Relaxed structures: P212121 BaGeO3(001) on P21/m ZrSe3(001)

4 cells of BaGeO3(001) on 5 of ZrSe3(001), with [010] along [100]; the film is strained by +2.3% and −5.0% in the plane and +1.4% along its normal. The learned potential PET-MAD placed the film on the substrate, for up to three pairs of terminations. DFT then relaxed up to 6 Å on each side of the interface, with the rest of the substrate held and the rest of the film rigid, and the same atoms of each slab alone.

The interface (24 Ba, 24 Ge, 72 O, 90 Se and 30 Zr atoms), relaxed in r2SCAN+rVV10:
240
Lattice="0 5.4177 0 -18.805 0 0 0 0 60.48" pbc="T T F"
Se -17.863 5.232 7.544
Se -14.102 5.232 7.544
Se -10.341 5.232 7.544
Se -6.58 5.232 7.544
Se -2.819 5.232 7.544
Se -17.872 2.155 7.569
Se -14.111 2.155 7.569
Se -10.35 2.155 7.569
Se -6.589 2.155 7.569
Se -2.828 2.155 7.569
Zr -15.987 0.978 9.189
Zr -12.226 0.978 9.189
Zr -8.465 0.978 9.189
Zr -4.704 0.978 9.189
Zr -0.943 0.978 9.189
Se -15.984 3.69 10.176
Se -12.223 3.69 10.176
Se -8.462 3.69 10.176
Se -4.701 3.69 10.176
Se -0.94 3.69 10.176
Se -17.866 0.977 11.171
Se -14.105 0.977 11.171
Se -10.344 0.977 11.171
Se -6.583 0.977 11.171
Se -2.822 0.977 11.171
Zr -17.865 3.688 12.158
Zr -14.104 3.688 12.158
Zr -10.343 3.688 12.158
Zr -6.582 3.688 12.158
Zr -2.821 3.688 12.158
Se -15.984 2.49 13.762
Se -12.223 2.49 13.762
Se -8.462 2.49 13.762
Se -4.701 2.49 13.762
Se -0.94 2.49 13.762
Se -15.984 4.844 13.819
Se -12.223 4.844 13.819
Se -8.462 4.844 13.819
Se -4.701 4.844 13.819
Se -0.94 4.844 13.819
Se -17.865 1.056 16.999
Se -14.104 1.056 16.999
Se -10.343 1.056 16.999
Se -6.582 1.056 16.999
Se -2.821 1.056 16.999
Se -17.865 3.41 17.056
Se -14.104 3.41 17.056
Se -10.343 3.41 17.056
Se -6.582 3.41 17.056
Se -2.821 3.41 17.056
Zr -15.984 2.211 18.661
Zr -12.223 2.211 18.661
Zr -8.462 2.211 18.661
Zr -4.701 2.211 18.661
Zr -0.94 2.211 18.661
Se -15.984 4.924 19.633
Se -12.223 4.924 19.633
Se -8.462 4.924 19.633
Se -4.701 4.924 19.633
Se -0.94 4.924 19.633
Se -17.865 2.209 20.649
Se -14.104 2.209 20.649
Se -10.343 2.209 20.649
Se -6.582 2.209 20.649
Se -2.821 2.209 20.649
Zr -17.865 4.922 21.622
Zr -14.104 4.922 21.622
Zr -10.343 4.922 21.622
Zr -6.582 4.922 21.622
Zr -2.821 4.922 21.622
Se -15.984 3.724 23.226
Se -12.223 3.724 23.226
Se -8.462 3.724 23.226
Se -4.701 3.724 23.226
Se -0.94 3.724 23.226
Se -15.984 0.66 23.283
Se -12.223 0.66 23.283
Se -8.462 0.66 23.283
Se -4.701 0.66 23.283
Se -0.94 0.66 23.283
Se -17.865 2.29 26.463
Se -14.104 2.29 26.463
Se -10.343 2.29 26.463
Se -6.582 2.29 26.463
Se -2.821 2.29 26.463
Se -17.865 4.644 26.52
Se -14.104 4.644 26.52
Se -10.343 4.644 26.52
Se -6.582 4.644 26.52
Se -2.821 4.644 26.52
Zr -15.984 3.445 28.125
Zr -12.223 3.445 28.125
Zr -8.462 3.445 28.125
Zr -4.701 3.445 28.125
Zr -0.94 3.445 28.125
Se -15.985 0.749 29.086
Se -12.226 0.74 29.1
Se -8.461 0.735 29.108
Se -4.698 0.741 29.102
Se -0.941 0.749 29.087
Se -14.106 3.443 30.111
Se -10.345 3.431 30.113
Se -6.579 3.432 30.114
Se -2.818 3.444 30.113
Se -17.865 3.452 30.109
Zr -14.126 0.743 31.084
Zr -10.357 0.717 31.081
Zr -6.567 0.719 31.084
Zr -2.798 0.745 31.087
Zr -17.865 0.759 31.081
Se -16.007 4.918 32.594
Se -12.258 4.926 32.642
Se -4.666 4.924 32.643
Se -0.918 4.918 32.595
Se -8.466 1.864 32.749
Se -8.462 4.937 32.67
Se -15.971 1.843 32.839
Se -0.947 1.844 32.844
Se -12.201 1.851 32.79
Se -4.725 1.85 32.801
O -15.518 4.922 35.525
O -10.819 4.947 35.5
O -1.452 4.93 35.519
O -6.148 4.952 35.495
Ba -17.793 3.388 35.952
Ba -13.088 3.407 35.98
Ba -8.386 3.417 35.997
Ba -3.69 3.4 35.973
Ge -10.517 0.649 36.741
Ge -5.825 0.647 36.737
Ge -1.124 0.639 36.749
O -15.53 2.325 36.66
O -10.823 2.336 36.667
O -6.115 2.338 36.668
O -1.415 2.328 36.663
Ge -15.217 0.64 36.753
O -18.122 0.601 37.058
O -13.415 0.624 37.078
O -8.715 0.627 37.082
O -4.02 0.61 37.067
O -15.768 0.125 38.41
O -11.061 0.125 38.403
O -6.362 0.126 38.401
O -1.665 0.126 38.409
Ge -17.556 0.036 38.676
Ge -12.845 0.049 38.689
Ge -3.455 0.045 38.683
Ge -8.147 0.055 38.694
O -17.862 3.759 38.713
O -13.163 3.775 38.737
O -3.758 3.768 38.733
O -8.461 3.781 38.755
Ba -15.434 2.723 39.512
Ba -10.73 2.725 39.515
Ba -6.031 2.725 39.514
Ba -1.331 2.723 39.512
O -17.904 1.051 40.013
O -13.189 1.068 40.025
O -8.483 1.077 40.029
O -3.794 1.063 40.02
O -15.602 3.81 41.918
O -10.901 3.81 41.918
O -6.2 3.81 41.918
O -1.499 3.81 41.918
Ba -18.02 0.014 42.414
Ba -13.319 0.014 42.414
Ba -8.617 0.014 42.414
Ba -3.916 0.014 42.414
O -15.605 1.069 43.114
O -10.904 1.069 43.114
O -6.202 1.069 43.114
O -1.501 1.069 43.114
Ge -15.908 2.755 43.239
Ge -11.206 2.755 43.239
Ge -6.505 2.755 43.239
Ge -1.804 2.755 43.239
O -17.691 2.827 43.574
O -12.99 2.827 43.574
O -8.289 2.827 43.574
O -3.588 2.827 43.574
O -15.341 3.31 44.864
O -10.64 3.31 44.864
O -5.939 3.31 44.864
O -1.238 3.31 44.864
Ge -18.26 3.381 45.199
Ge -13.558 3.381 45.199
Ge -8.857 3.381 45.199
Ge -4.156 3.381 45.199
O -17.954 5.066 45.327
O -13.253 5.066 45.327
O -8.552 5.066 45.327
O -3.85 5.066 45.327
Ba -15.668 0.705 46.024
Ba -10.966 0.705 46.024
Ba -6.265 0.705 46.024
Ba -1.564 0.705 46.024
O -17.955 2.324 46.518
O -13.253 2.324 46.518
O -8.552 2.324 46.518
O -3.851 2.324 46.518
O -15.578 5.06 48.418
O -10.877 5.06 48.418
O -6.176 5.06 48.418
O -1.475 5.06 48.418
Ba -17.814 3.397 48.927
Ba -13.113 3.397 48.927
Ba -8.412 3.397 48.927
Ba -3.711 3.397 48.927
O -15.539 2.348 49.715
O -10.838 2.348 49.715
O -6.137 2.348 49.715
O -1.436 2.348 49.715
Ge -15.233 0.652 49.76
Ge -10.531 0.652 49.76
Ge -5.83 0.652 49.76
Ge -1.129 0.652 49.76
O -18.148 0.567 50.036
O -13.447 0.567 50.036
O -8.745 0.567 50.036
O -4.044 0.567 50.036
O -15.801 0.084 51.373
O -11.099 0.084 51.373
O -6.398 0.084 51.373
O -1.697 0.084 51.373
Ge -17.604 0.078 51.711
Ge -12.903 0.078 51.711
Ge -8.202 0.078 51.711
Ge -3.501 0.078 51.711
O -17.907 3.811 51.826
O -13.206 3.811 51.826
O -8.505 3.811 51.826
O -3.803 3.811 51.826
Ba -15.468 2.702 52.471
Ba -10.767 2.702 52.471
Ba -6.066 2.702 52.471
Ba -1.365 2.702 52.471
O -17.908 1.226 52.923
O -13.207 1.226 52.923
O -8.506 1.226 52.923
O -3.804 1.226 52.923

The strained slab of P212121 BaGeO3(001) alone (24 Ba, 24 Ge and 72 O atoms), relaxed in r2SCAN+rVV10:
120
Lattice="0 5.4177 0 -18.805 0 0 0 0 30.72" pbc="T T F"
O -15.54 4.926 6.641
O -10.839 4.926 6.641
O -6.137 4.926 6.641
O -1.436 4.926 6.641
Ba -17.799 3.414 7.117
Ba -13.098 3.414 7.117
Ba -8.397 3.414 7.117
Ba -3.695 3.414 7.117
O -15.534 2.324 7.778
O -10.832 2.324 7.778
O -6.131 2.324 7.778
O -1.43 2.324 7.778
Ge -15.234 0.636 7.872
Ge -10.533 0.636 7.872
Ge -5.832 0.636 7.872
Ge -1.13 0.636 7.872
O -18.13 0.618 8.207
O -13.429 0.618 8.207
O -8.728 0.618 8.207
O -4.027 0.618 8.207
O -15.774 0.131 9.539
O -11.073 0.131 9.539
O -6.372 0.131 9.539
O -1.671 0.13 9.539
Ge -17.561 0.049 9.819
Ge -12.86 0.049 9.819
Ge -8.159 0.049 9.819
Ge -3.457 0.049 9.819
O -17.869 3.771 9.856
O -13.168 3.771 9.857
O -8.466 3.771 9.856
O -3.765 3.771 9.857
Ba -15.437 2.723 10.649
Ba -10.736 2.723 10.649
Ba -6.035 2.723 10.649
Ba -1.333 2.723 10.649
O -17.904 1.061 11.159
O -13.202 1.062 11.159
O -8.501 1.061 11.159
O -3.8 1.062 11.159
O -15.587 3.798 13.06
O -10.886 3.798 13.06
O -6.185 3.798 13.06
O -1.483 3.798 13.06
Ba -18.005 0.002 13.555
Ba -13.303 0.002 13.555
Ba -8.602 0.002 13.555
Ba -3.901 0.002 13.555
O -15.59 1.057 14.255
O -10.889 1.057 14.255
O -6.187 1.057 14.255
O -1.486 1.057 14.255
Ge -15.892 2.743 14.38
Ge -11.191 2.743 14.38
Ge -6.49 2.743 14.38
Ge -1.789 2.743 14.38
O -17.676 2.815 14.715
O -12.975 2.815 14.715
O -8.274 2.815 14.715
O -3.572 2.815 14.715
O -15.326 3.298 16.005
O -10.625 3.298 16.005
O -5.924 3.298 16.005
O -1.222 3.298 16.005
Ge -18.244 3.369 16.34
Ge -13.543 3.369 16.34
Ge -8.842 3.369 16.34
Ge -4.141 3.369 16.34
O -17.939 5.054 16.468
O -13.238 5.054 16.468
O -8.537 5.054 16.468
O -3.835 5.054 16.468
Ba -15.652 0.693 17.165
Ba -10.951 0.693 17.165
Ba -6.25 0.693 17.165
Ba -1.549 0.693 17.165
O -17.939 2.312 17.659
O -13.238 2.312 17.659
O -8.537 2.312 17.659
O -3.836 2.312 17.659
O -15.563 5.048 19.56
O -10.862 5.048 19.56
O -6.161 5.048 19.56
O -1.459 5.048 19.56
Ba -17.799 3.385 20.068
Ba -13.098 3.385 20.068
Ba -8.397 3.385 20.068
Ba -3.695 3.385 20.068
Ge -15.217 0.639 20.901
Ge -10.516 0.639 20.901
Ge -5.815 0.639 20.901
Ge -1.114 0.639 20.901
O -15.524 2.336 20.857
O -10.823 2.336 20.857
O -6.122 2.336 20.857
O -1.42 2.336 20.857
O -18.133 0.555 21.177
O -13.432 0.555 21.177
O -8.73 0.555 21.177
O -4.029 0.555 21.177
O -15.786 0.072 22.514
O -11.084 0.072 22.514
O -6.383 0.072 22.514
O -1.682 0.072 22.514
Ge -17.589 0.066 22.852
Ge -12.888 0.066 22.852
Ge -8.187 0.066 22.852
Ge -3.485 0.066 22.852
O -17.892 3.799 22.967
O -13.191 3.799 22.967
O -8.489 3.799 22.967
O -3.788 3.799 22.967
Ba -15.453 2.69 23.612
Ba -10.752 2.69 23.612
Ba -6.051 2.69 23.612
Ba -1.349 2.69 23.612
O -17.893 1.214 24.064
O -13.192 1.214 24.064
O -8.49 1.214 24.064
O -3.789 1.214 24.064
